Relaxed structures: SrCaInN

In SrCaInN, one Ca atom in 8 was replaced by Mg, Ba or Pb. All runs used one cell of 32 atoms, in which the atoms and the lattice relaxed.

SrCaInN (started in Cmcm), relaxed in HSE06:
{"group": "P2_1/m", "cell": {"a": 3.631, "b": 4.964, "c": 11.084, "beta": 99.4}, "sites": [["Ca", "2e", 0.2759, 0.75, 0.5519], ["In", "2e", 0.464, 0.75, 0.9307], ["N", "2e", 0.2968, 0.25, 0.5936], ["Sr", "2e", 0.1237, 0.75, 0.2472]]}

Mg substituting for Ca in SrCaInN (Cmcm), 1 in 8, relaxed in r2SCAN:
32
Lattice="7.2824 -0.0111 4.877 7.2824 -0.0111 -4.877 1.804 10.8686 -4.877" pbc="T T T"
N 9.147 4.419 -6.096
Ca 7.263 6.049 -6.096
In 7.163 10.03 -6.096
In 10.387 10.239 -6.096
N 10.928 6.408 -3.846
Sr 9.111 8.152 -3.755
Sr 12.72 8.221 -3.843
In 8.891 0.772 -3.724
Ca 9.113 4.861 -3.7
Ca 12.72 4.866 -3.696
In 5.663 0.76 -3.635
Ca 5.438 4.877 -3.619
N 7.26 6.462 -3.647
Sr 1.829 8.163 -3.561
N 3.646 6.419 -3.469
Sr 5.438 8.232 -3.472
Sr 3.634 2.584 -1.219
Sr 10.918 2.621 -1.219
Sr 7.259 2.72 -1.219
Sr 14.563 2.716 -1.219
N 5.399 4.41 -1.219
N 9.13 4.442 -1.219
N 12.709 4.44 -1.219
Mg 3.632 5.722 -1.219
Ca 7.292 6.011 -1.219
Ca 10.931 6.021 -1.219
In 11.001 9.963 -1.219
In 7.79 10.106 -1.219
In 5.663 0.76 1.197
N 7.26 6.462 1.208
In 8.891 0.772 1.285
Ca 9.113 4.861 1.262

Mg substituting for Ca in SrCaInN (Cmcm), 1 in 8, relaxed in PBEsol:
32
Lattice="7.1919 -0.0091 4.8562 7.1919 -0.0091 -4.8562 1.7843 10.6892 -4.8562" pbc="T T T"
N 9.024 4.343 -6.07
Ca 7.171 5.976 -6.07
In 7.054 9.844 -6.07
In 10.276 10.057 -6.07
N 10.793 6.307 -3.815
Sr 12.563 8.104 -3.835
In 8.808 0.776 -3.707
Ca 8.999 4.758 -3.682
Ca 12.565 4.764 -3.678
Sr 8.999 8.034 -3.736
In 5.57 0.761 -3.619
Ca 5.373 4.773 -3.606
N 7.17 6.36 -3.631
N 3.601 6.316 -3.47
Sr 1.807 8.043 -3.549
Sr 5.371 8.113 -3.449
Sr 3.59 2.539 -1.214
Sr 10.783 2.565 -1.214
Sr 7.173 2.66 -1.214
Sr 14.382 2.658 -1.214
N 5.343 4.334 -1.214
N 9.016 4.367 -1.214
N 12.554 4.365 -1.214
Mg 3.586 5.663 -1.214
Ca 7.205 5.938 -1.214
Ca 10.797 5.949 -1.214
In 10.881 9.784 -1.214
In 7.69 9.929 -1.214
In 5.57 0.761 1.191
N 7.17 6.36 1.203
In 8.808 0.776 1.278
Ca 8.999 4.758 1.254

Mg substituting for Ca in SrCaInN (Cmcm), 1 in 8, relaxed in HSE06:
32
Lattice="7.2715 -0.0126 4.8753 7.2715 -0.0126 -4.8753 1.7993 10.9716 -4.8753" pbc="T T T"
N 9.131 4.459 -6.094
Ca 7.25 6.094 -6.094
In 7.126 10.131 -6.094
In 10.34 10.344 -6.094
N 10.91 6.471 -3.846
Sr 9.096 8.206 -3.753
Sr 12.701 8.261 -3.846
In 8.892 0.758 -3.728
Ca 9.099 4.92 -3.702
Ca 12.7 4.922 -3.697
In 5.631 0.753 -3.631
Ca 5.428 4.935 -3.615
N 7.248 6.525 -3.645
Sr 1.825 8.219 -3.56
N 3.639 6.484 -3.467
Sr 5.43 8.273 -3.467
Sr 3.627 2.648 -1.219
Sr 10.899 2.681 -1.219
Sr 7.248 2.767 -1.219
Sr 14.539 2.762 -1.219
N 5.391 4.452 -1.219
N 9.114 4.48 -1.219
N 12.689 4.478 -1.219
Mg 3.624 5.771 -1.219
Ca 7.284 6.056 -1.219
Ca 10.913 6.063 -1.219
In 11.022 10.058 -1.219
In 7.804 10.219 -1.219
In 5.631 0.753 1.193
N 7.248 6.525 1.207
In 8.892 0.758 1.29
Ca 9.099 4.92 1.264

Ba substituting for Ca in SrCaInN (Cmcm), 1 in 8, relaxed in r2SCAN:
32
Lattice="7.3274 0.0056 5.0431 7.3274 0.0056 -5.0431 1.84 10.7647 -5.0431" pbc="T T T"
N 9.114 4.317 -6.304
Ca 7.337 5.911 -6.304
In 7.4 9.988 -6.304
In 10.956 10.04 -6.304
In 4.061 10.072 -6.304
N 3.655 6.45 -3.968
Sr 5.527 8.132 -3.876
Sr 1.814 8.202 -3.932
In 5.319 0.762 -3.772
In 9.347 0.779 -3.765
Ca 5.512 4.788 -3.824
N 7.344 6.365 -3.786
Ca 9.154 4.804 -3.733
Ca 12.839 4.793 -3.741
Sr 12.855 8.137 -3.689
N 10.982 6.456 -3.597
Sr 9.141 8.207 -3.632
Sr 14.653 2.539 -1.261
Sr 7.326 2.568 -1.261
Sr 10.987 2.627 -1.261
Sr 3.684 2.658 -1.261
N 12.854 4.339 -1.261
N 5.536 4.363 -1.261
N 9.136 4.352 -1.261
Ca 7.322 5.926 -1.261
Ca 11.008 5.92 -1.261
Ba 3.631 6.221 -1.261
In 6.931 9.986 -1.261
In 9.347 0.779 1.243
Ca 9.154 4.804 1.211
In 5.319 0.762 1.25
N 7.344 6.365 1.265

Ba substituting for Ca in SrCaInN (Cmcm), 1 in 8, relaxed in PBEsol:
32
Lattice="7.2247 0.0042 5.0189 7.2247 0.0042 -5.0189 1.8123 10.5829 -5.0189" pbc="T T T"
N 8.99 4.24 -6.274
Ca 7.233 5.84 -6.274
In 7.307 9.793 -6.274
In 10.793 9.853 -6.274
N 3.605 6.343 -3.94
Sr 1.788 8.076 -3.91
In 5.273 0.767 -3.755
In 9.183 0.782 -3.75
Ca 5.434 4.682 -3.806
N 7.24 6.257 -3.767
Sr 5.449 8.011 -3.846
Ca 9.025 4.695 -3.715
Ca 12.659 4.686 -3.722
Sr 12.674 8.015 -3.682
N 10.83 6.347 -3.588
Sr 9.013 8.08 -3.618
Sr 7.223 2.515 -1.255
Sr 14.444 2.481 -1.255
Sr 3.631 2.585 -1.255
Sr 10.832 2.567 -1.255
N 5.453 4.286 -1.255
N 9.009 4.279 -1.255
N 12.671 4.265 -1.255
Ca 7.218 5.854 -1.255
Ca 10.854 5.852 -1.255
Ba 3.577 6.118 -1.255
In 6.863 9.807 -1.255
In 11.195 9.882 -1.255
In 5.273 0.767 1.245
In 9.183 0.782 1.241
Ca 9.025 4.695 1.206
N 7.24 6.257 1.257

Ba substituting for Ca in SrCaInN (Cmcm), 1 in 8, relaxed in HSE06:
32
Lattice="7.3026 0.0058 5.0438 7.3026 0.0058 -5.0438 1.8341 10.8993 -5.0438" pbc="T T T"
N 9.093 4.38 -6.305
Ca 7.312 5.971 -6.305
In 7.404 10.131 -6.305
In 4.023 10.225 -6.305
In 10.879 10.17 -6.305
N 3.644 6.532 -3.971
Sr 5.507 8.207 -3.882
Sr 1.806 8.253 -3.93
In 5.347 0.75 -3.771
In 9.271 0.764 -3.759
Ca 5.491 4.867 -3.825
N 7.317 6.447 -3.788
Ca 9.125 4.879 -3.734
Ca 12.794 4.872 -3.741
Sr 12.809 8.213 -3.684
N 10.946 6.538 -3.595
Sr 9.109 8.259 -3.636
Sr 7.299 2.648 -1.261
Sr 14.605 2.623 -1.261
Sr 3.672 2.721 -1.261
Sr 10.951 2.683 -1.261
N 5.511 4.423 -1.261
N 9.107 4.403 -1.261
N 12.809 4.391 -1.261
Ca 7.296 5.986 -1.261
Ca 10.971 5.979 -1.261
Ba 3.626 6.282 -1.261
In 6.941 10.132 -1.261
In 5.347 0.75 1.249
In 9.271 0.764 1.238
Ca 9.125 4.879 1.212
N 7.317 6.447 1.266

Pb substituting for Ca in SrCaInN (Cmcm), 1 in 8, relaxed in r2SCAN:
32
Lattice="7.2783 -0.014 5.0098 7.2783 -0.014 -5.0098 1.7989 10.5498 -5.0098" pbc="T T T"
N 9.178 4.348 -6.262
Ca 7.262 5.916 -6.262
In 7.175 9.771 -6.262
In 10.459 9.894 -6.262
N 3.641 6.184 -3.865
Sr 12.703 7.992 -3.892
In 5.55 0.745 -3.756
In 9 0.752 -3.797
Ca 5.456 4.661 -3.795
N 7.259 6.235 -3.754
Sr 9.087 7.958 -3.807
Ca 12.734 4.647 -3.72
Ca 9.091 4.654 -3.726
N 10.92 6.17 -3.65
Sr 1.809 7.972 -3.708
Sr 5.425 8.006 -3.622
Sr 3.639 2.498 -1.252
Sr 10.914 2.477 -1.252
Sr 7.238 2.576 -1.252
Sr 14.587 2.551 -1.252
N 5.386 4.32 -1.252
N 9.06 4.272 -1.252
N 12.773 4.254 -1.252
Ca 10.923 5.836 -1.252
Pb 3.654 5.88 -1.252
Ca 7.28 5.897 -1.252
In 10.965 9.714 -1.252
In 7.619 9.782 -1.252
Ca 9.091 4.654 1.221
N 7.259 6.235 1.249
In 5.55 0.745 1.251
In 9 0.752 1.292

Pb substituting for Ca in SrCaInN (Cmcm), 1 in 8, relaxed in PBEsol:
32
Lattice="7.188 -0.0112 4.9788 7.188 -0.0112 -4.9788 1.7804 10.3915 -4.9788" pbc="T T T"
N 9.053 4.277 -6.224
Ca 7.167 5.853 -6.224
In 7.066 9.606 -6.224
In 10.356 9.727 -6.224
Sr 12.548 7.89 -3.877
In 8.91 0.756 -3.775
Ca 5.391 4.573 -3.768
N 3.597 6.096 -3.837
Sr 8.975 7.857 -3.785
In 5.465 0.75 -3.731
Ca 8.979 4.567 -3.704
Ca 12.579 4.562 -3.7
N 7.17 6.15 -3.73
Sr 1.787 7.868 -3.683
N 10.785 6.085 -3.631
Sr 5.36 7.901 -3.591
Sr 10.781 2.435 -1.245
Sr 3.595 2.457 -1.245
Sr 7.149 2.523 -1.245
Sr 14.41 2.505 -1.245
N 8.951 4.208 -1.245
N 12.614 4.193 -1.245
N 5.331 4.251 -1.245
Pb 3.606 5.815 -1.245
Ca 7.197 5.83 -1.245
Ca 10.79 5.777 -1.245
In 10.844 9.545 -1.245
In 7.522 9.626 -1.245
In 5.465 0.75 1.242
Ca 8.979 4.567 1.215
N 7.17 6.15 1.24
In 8.91 0.756 1.286

Pb substituting for Ca in SrCaInN (Cmcm), 1 in 8, relaxed in HSE06:
32
Lattice="7.2467 -0.0226 5.0224 7.2467 -0.0226 -5.0224 1.7789 10.6693 -5.0224" pbc="T T T"
N 9.15 4.406 -6.278
Ca 7.231 5.961 -6.278
In 7.104 9.894 -6.278
In 10.34 10.002 -6.278
N 3.62 6.258 -3.894
Sr 12.634 8.014 -3.914
In 5.475 0.737 -3.765
In 8.983 0.73 -3.806
Ca 5.424 4.721 -3.811
N 7.223 6.299 -3.765
Sr 9.04 8.008 -3.801
Ca 9.052 4.718 -3.734
Ca 12.67 4.699 -3.723
Sr 1.793 8.031 -3.733
N 10.866 6.235 -3.64
Sr 5.387 8.037 -3.62
Sr 10.861 2.528 -1.256
Sr 3.623 2.58 -1.256
Sr 7.198 2.626 -1.256
Sr 14.519 2.589 -1.256
N 9.011 4.297 -1.256
N 12.723 4.274 -1.256
N 5.355 4.374 -1.256
Pb 3.646 5.946 -1.256
Ca 7.243 5.938 -1.256
Ca 10.875 5.868 -1.256
In 10.987 9.836 -1.256
In 7.588 9.899 -1.256
Ca 9.052 4.718 1.223
In 5.475 0.737 1.253
In 8.983 0.73 1.294
N 7.223 6.299 1.254
